Relaxed structures from a DFT study of the 1/2⟨111⟩ screw dislocation in W (Im-3m)

They can include metastable forms and reference structures, such as a clean host or a free molecule. Learned potentials proposed many of the starting structures, and made any amorphous part.

A clean dipole's atoms and cell (W231), relaxed in PBEsol:
231
Lattice="27.0911 -24.573 1.3645 27.0911 24.573 -1.3645 0 0 2.732" pbc="T T T"
W 27.739 21.219 -1.047
W 14.846 12.286 -0.56
W 38.057 12.286 -0.621
W 18.725 10.057 -0.393
W 34.188 10.055 -0.443
W 18.725 14.513 -0.393
W 34.188 14.515 -0.443
W 18.73 5.598 -0.292
W 22.595 7.824 -0.27
W 30.321 7.82 -0.297
W 26.46 10.053 -0.284
W 22.594 12.285 -0.315
W 30.324 12.285 -0.34
W 26.46 14.516 -0.284
W 22.596 16.745 -0.269
W 30.321 16.75 -0.296
W 30.312 3.35 -0.164
W 26.457 5.587 -0.201
W 26.457 18.983 -0.2
W 30.312 21.221 -0.163
W 18.73 1.13 -0.056
W 9.648 3.381 -0.082
W 22.593 3.358 -0.137
W 44.513 5.593 -0.102
W 26.447 1.117 -0.047
W 26.448 23.455 -0.046
W 40.648 3.377 0.072
W 9.663 7.834 0.073
W 18.72 -3.355 0.215
W 34.161 -3.37 0.227
W 14.889 -1.139 0.219
W 38.027 -1.144 0.23
W 40.638 7.83 0.151
W 47.11 -3.366 0.29
W 13.558 5.615 0.331
W 13.552 10.061 0.294
W 4.501 -1.112 0.377
W 43.255 -1.135 0.372
W 50.967 -1.122 0.412
W 36.765 5.599 0.417
W 36.767 10.057 0.356
W 36.767 14.514 0.356
W 14.84 -5.6 0.491
W 8.349 1.133 0.536
W 47.103 1.11 0.531
W 17.436 7.829 0.506
W 32.897 7.822 0.547
W 17.432 12.285 0.461
W 32.9 12.285 0.502
W 32.897 16.748 0.547
W 38.052 -10.062 0.614
W 38.046 -5.617 0.577
W 4.494 3.365 0.618
W 21.306 10.055 0.585
W 29.036 10.052 0.604
W 25.172 12.284 0.617
W 21.306 14.514 0.585
W 29.035 14.517 0.604
W 13.577 1.143 0.677
W 36.716 1.137 0.689
W 17.444 3.369 0.681
W 32.885 3.353 0.693
W 21.307 5.595 0.68
W 29.031 5.586 0.689
W 47.091 5.589 0.723
W 25.171 7.821 0.659
W 25.172 16.748 0.66
W 21.307 18.975 0.68
W 29.031 18.985 0.689
W 10.966 -7.831 0.757
W 41.941 -7.835 0.835
W 10.957 -3.378 0.835
W 25.167 3.354 0.782
W 43.237 3.365 0.773
W 25.167 21.216 0.783
W 21.302 1.125 0.865
W 29.02 1.113 0.853
W 8.365 5.603 0.854
W 43.219 7.826 0.924
W 7.091 -5.594 1.01
W 29.011 -3.36 1.044
W 41.956 -3.383 0.99
W 17.446 -1.117 1.027
W 25.157 -1.118 0.955
W 32.874 -1.131 0.964
W 25.148 -18.984 1.108
W 25.147 -5.588 1.109
W 45.821 -5.601 1.074
W 21.292 -3.352 1.072
W 39.347 1.143 1.14
W 12.257 3.415 1.138
W 39.348 5.603 1.138
W 12.257 7.837 1.138
W 39.348 10.058 1.138
W 32.874 -18.974 1.198
W 21.283 -16.751 1.204
W 29.009 -16.747 1.177
W 25.144 -14.518 1.192
W 21.28 -12.286 1.248
W 29.01 -12.286 1.223
W 25.144 -10.054 1.192
W 21.283 -7.821 1.204
W 29.009 -7.826 1.178
W 32.874 -5.599 1.2
W 49.684 -3.361 1.23
W 7.067 -1.117 1.246
W 32.879 -14.514 1.301
W 32.879 -10.059 1.301
W 17.422 -5.593 1.263
W 36.739 -3.383 1.285
W 45.821 -1.131 1.31
W 16.141 10.059 1.328
W 35.477 12.285 1.318
W 16.141 14.512 1.329
W 17.416 -14.517 1.351
W 17.416 -10.057 1.351
W 36.754 -7.835 1.438
W 13.556 -3.379 1.437
W 3.211 1.126 1.408
W 49.675 1.113 1.422
W 16.149 5.602 1.42
W 35.477 7.826 1.352
W 35.476 16.746 1.352
W 13.547 -12.287 1.529
W 36.759 -12.287 1.468
W 13.547 -7.831 1.515
W 35.459 3.365 1.502
W 20.017 7.827 1.501
W 23.884 10.054 1.531
W 31.611 10.053 1.462
W 20.015 12.285 1.455
W 27.748 12.285 1.519
W 23.884 14.515 1.532
W 31.611 14.517 1.462
W 20.017 16.743 1.502
W 10.935 1.14 1.593
W 41.98 1.137 1.584
W 7.069 3.369 1.591
W 45.811 3.354 1.582
W 23.882 5.59 1.618
W 31.605 5.588 1.552
W 27.747 7.82 1.561
W 27.747 16.75 1.562
W 23.882 18.979 1.619
W 31.605 18.983 1.552
W 40.643 -10.062 1.658
W 40.649 -5.618 1.697
W 16.163 1.132 1.737
W 31.592 1.11 1.744
W 20.019 3.364 1.656
W 27.739 3.351 1.684
W 9.673 -5.6 1.781
W 23.875 1.12 1.778
W 27.729 -23.452 1.86
W 44.527 -7.832 1.871
W 20.012 -1.112 1.896
W 27.729 -1.122 1.862
W 35.441 -1.134 1.903
W 10.956 5.616 1.943
W 41.931 5.599 1.859
W 41.929 10.057 1.919
W 23.866 -21.221 1.955
W 27.722 -18.981 2.021
W 27.722 -5.592 2.022
W 23.865 -3.352 1.956
W 31.585 -3.365 1.984
W 44.535 -3.371 2.048
W 40.669 -1.142 2.046
W 23.858 -16.751 2.078
W 31.587 -16.744 2.137
W 27.72 -14.517 2.108
W 23.856 -12.286 2.121
W 27.72 -10.055 2.109
W 23.858 -7.821 2.079
W 31.587 -7.829 2.138
W 19.999 -5.589 2.088
W 5.793 -3.355 2.058
W 16.145 -3.366 2.138
W 9.624 -1.139 2.056
W 38.058 7.83 2.124
W 19.993 -14.519 2.178
W 31.59 -12.286 2.185
W 19.993 -10.054 2.178
W 35.455 -5.604 2.22
W 1.929 -1.115 2.218
W 48.393 -1.127 2.232
W 38.048 3.377 2.203
W 14.85 7.833 2.202
W 35.464 -14.513 2.311
W 16.127 -12.287 2.322
W 35.464 -10.061 2.312
W 16.128 -7.827 2.288
W 5.783 1.13 2.329
W 52.247 1.117 2.321
W 44.537 1.116 2.394
W 14.865 3.381 2.355
W 48.383 3.35 2.439
W 34.183 5.592 2.377
W 39.348 -12.287 2.502
W 12.256 -10.06 2.502
W 39.348 -7.839 2.502
W 12.257 -5.604 2.502
W 39.348 -3.416 2.502
W 12.258 -1.144 2.498
W 34.159 1.115 2.613
W 43.24 -5.605 2.786
W 22.584 -1.115 2.787
W 30.302 -1.126 2.775
W 26.438 -21.218 2.856
W 8.368 -3.366 2.867
W 26.438 -3.356 2.858
W 22.573 -18.986 2.95
W 30.297 -18.977 2.959
W 26.433 -16.749 2.98
W 22.569 -14.519 3.036
W 26.432 -12.286 3.023
W 22.569 -10.054 3.036
W 26.433 -7.823 2.981
W 22.573 -5.587 2.951
W 30.297 -5.596 2.96
W 18.707 -16.75 3.093
W 34.169 -16.743 3.133
W 30.298 -14.516 3.055
W 18.704 -12.286 3.137
W 30.298 -10.057 3.055
W 18.707 -7.824 3.093
W 34.168 -7.831 3.134
W 34.172 -12.287 3.179
W 38.052 -14.512 3.346
W 14.837 -10.058 3.284
W 29.011 -21.214 3.775

A clean dipole's atoms and cell (W231), relaxed in PBEsol:
231
Lattice="27.0916 -24.5727 1.3151 27.0916 24.5727 -1.3151 0 0 2.732" pbc="T T T"
W 26.535 21.215 -0.991
W 13.625 12.285 -0.654
W 17.509 10.058 -0.467
W 36.847 12.284 -0.474
W 17.509 14.511 -0.46
W 32.975 5.586 -0.252
W 21.386 7.826 -0.298
W 25.253 10.052 -0.265
W 32.98 10.051 -0.334
W 21.383 12.284 -0.337
W 29.117 12.283 -0.273
W 25.253 14.514 -0.256
W 32.98 14.516 -0.326
W 21.386 16.742 -0.281
W 21.387 3.363 -0.153
W 25.251 5.589 -0.187
W 29.116 7.819 -0.239
W 29.115 16.748 -0.222
W 25.251 18.978 -0.16
W 32.973 18.981 -0.227
W 29.108 3.35 -0.125
W 29.108 21.218 -0.09
W 25.244 1.12 -0.036
W 21.38 -1.112 0.077
W 36.811 -1.134 0.084
W 12.325 5.616 0.142
W 43.3 5.599 0.056
W 7.161 -3.356 0.233
W 45.905 -3.371 0.224
W 10.991 -1.14 0.234
W 42.04 -1.142 0.224
W 12.33 10.06 0.186
W 17.513 -3.365 0.312
W 39.427 7.829 0.325
W 39.427 12.285 0.319
W 36.825 -5.603 0.39
W 3.297 -1.115 0.399
W 49.763 -1.128 0.413
W 39.418 3.377 0.397
W 16.219 7.833 0.403
W 16.215 12.285 0.38
W 17.496 -7.826 0.455
W 7.151 1.13 0.515
W 16.233 3.381 0.549
W 20.094 10.057 0.543
W 35.557 10.054 0.494
W 35.557 14.514 0.501
W 45.907 1.116 0.581
W 49.753 3.351 0.63
W 20.099 5.597 0.636
W 35.552 5.59 0.574
W 31.69 7.818 0.635
W 23.963 12.283 0.626
W 31.693 12.283 0.6
W 20.094 14.512 0.551
W 13.625 -10.06 0.665
W 40.716 -7.839 0.668
W 13.625 -5.604 0.671
W 40.716 -3.416 0.672
W 13.626 -1.145 0.674
W 27.826 5.586 0.726
W 23.964 7.823 0.662
W 27.829 10.051 0.652
W 27.829 14.515 0.661
W 23.964 16.744 0.679
W 31.69 16.748 0.652
W 35.529 1.114 0.801
W 31.682 3.349 0.759
W 11.017 3.382 0.844
W 23.962 3.358 0.786
W 7.151 5.6 0.762
W 45.882 5.593 0.827
W 27.826 18.981 0.753
W 23.962 21.211 0.823
W 9.754 -7.829 0.883
W 20.098 1.129 0.862
W 27.816 1.116 0.871
W 27.817 23.454 0.916
W 44.609 -5.605 0.956
W 9.735 -3.368 1.041
W 27.807 -3.356 1.034
W 23.953 -1.114 0.968
W 31.672 -1.127 0.956
W 42.017 3.377 0.999
W 11.032 7.834 1.006
W 23.942 -18.985 1.097
W 31.666 -18.976 1.105
W 27.802 -16.748 1.13
W 27.802 -7.822 1.148
W 23.942 -5.586 1.122
W 31.666 -5.596 1.132
W 20.088 -3.354 1.122
W 35.53 -3.37 1.135
W 16.256 -1.138 1.128
W 39.397 -1.144 1.142
W 42.007 7.83 1.084
W 20.076 -16.749 1.244
W 23.938 -14.518 1.191
W 31.667 -14.515 1.209
W 27.801 -12.285 1.182
W 23.937 -10.053 1.199
W 31.667 -10.056 1.218
W 48.48 -3.367 1.198
W 14.921 10.06 1.23
W 35.538 -16.743 1.284
W 20.073 -12.285 1.296
W 35.541 -12.286 1.338
W 20.075 -7.823 1.26
W 35.537 -7.831 1.3
W 5.869 -1.112 1.289
W 44.625 -1.135 1.285
W 52.336 -1.123 1.326
W 14.927 5.615 1.261
W 38.134 5.598 1.346
W 38.136 10.056 1.293
W 38.136 14.513 1.3
W 16.206 -14.515 1.439
W 16.206 -10.058 1.446
W 16.208 -5.6 1.393
W 2.006 1.121 1.413
W 48.473 1.11 1.45
W 18.805 7.829 1.439
W 18.801 12.284 1.401
W 34.269 12.284 1.443
W 39.421 -10.062 1.509
W 39.415 -5.617 1.478
W 9.717 1.133 1.454
W 5.862 3.365 1.541
W 34.267 7.821 1.479
W 22.675 10.054 1.521
W 30.405 10.051 1.54
W 22.675 14.513 1.529
W 30.404 14.516 1.548
W 18.805 16.741 1.455
W 34.266 16.747 1.495
W 14.945 1.142 1.598
W 38.086 1.136 1.611
W 18.812 3.368 1.605
W 34.255 3.352 1.617
W 22.676 5.594 1.607
W 30.4 5.584 1.617
W 26.54 7.82 1.591
W 26.541 12.283 1.557
W 26.54 16.746 1.609
W 22.676 18.974 1.633
W 30.4 18.983 1.642
W 12.335 -7.832 1.655
W 43.31 -7.835 1.733
W 12.325 -3.379 1.74
W 26.535 3.354 1.705
W 44.607 3.366 1.698
W 26.525 -23.456 1.823
W 22.67 1.125 1.783
W 30.39 1.112 1.771
W 9.733 5.603 1.783
W 30.38 -21.213 1.916
W 8.46 -5.595 1.912
W 43.325 -3.383 1.895
W 18.813 -1.116 1.938
W 26.526 -1.118 1.868
W 34.244 -1.131 1.877
W 44.589 7.827 1.856
W 26.516 -18.983 1.986
W 26.516 -5.588 2.013
W 47.191 -5.602 1.977
W 22.661 -3.351 1.98
W 30.38 -3.36 1.953
W 22.652 -16.75 2.087
W 30.378 -16.746 2.06
W 26.513 -14.517 2.078
W 22.649 -12.285 2.139
W 30.379 -12.285 2.113
W 26.513 -10.053 2.087
W 22.652 -7.82 2.104
W 30.378 -7.825 2.077
W 34.243 -5.599 2.103
W 4.589 -3.353 2.109
W 40.716 1.143 2.065
W 13.626 3.414 2.067
W 40.717 5.602 2.068
W 13.626 7.837 2.071
W 40.717 10.058 2.075
W 18.785 -14.516 2.238
W 34.248 -14.514 2.188
W 18.785 -10.056 2.245
W 34.248 -10.059 2.196
W 18.79 -5.592 2.165
W 38.109 -3.382 2.19
W 8.435 -1.118 2.157
W 47.191 -1.132 2.224
W 38.123 -7.835 2.336
W 14.925 -3.378 2.342
W 4.579 1.126 2.326
W 51.045 1.113 2.34
W 17.517 5.601 2.349
W 36.846 7.824 2.284
W 14.916 -12.287 2.42
W 38.128 -12.287 2.358
W 14.915 -7.831 2.414
W 36.829 3.363 2.427
W 12.303 1.14 2.514
W 43.351 1.138 2.505
W 8.437 3.369 2.515
W 47.181 3.354 2.506
W 42.012 -10.063 2.552
W 42.018 -5.618 2.597
W 11.042 -5.601 2.683
W 17.531 1.132 2.655
W 32.962 1.11 2.663
W 25.235 -21.22 2.829
W 29.098 -1.122 2.775
W 29.091 -18.98 2.899
W 29.091 -5.591 2.926
W 25.234 -3.352 2.864
W 32.955 -3.365 2.893
W 21.369 -18.983 2.966
W 25.227 -16.75 2.961
W 32.956 -16.744 3.02
W 29.089 -14.516 2.995
W 25.225 -12.285 3.012
W 29.089 -10.054 3.004
W 25.226 -7.821 2.978
W 32.956 -7.828 3.037
W 21.367 -5.588 2.991
W 21.362 -14.518 3.064
W 32.959 -12.286 3.076
W 21.362 -10.053 3.073
W 36.833 -14.513 3.198
W 17.495 -12.286 3.213
W 36.833 -10.06 3.206
W 27.807 -21.217 3.73
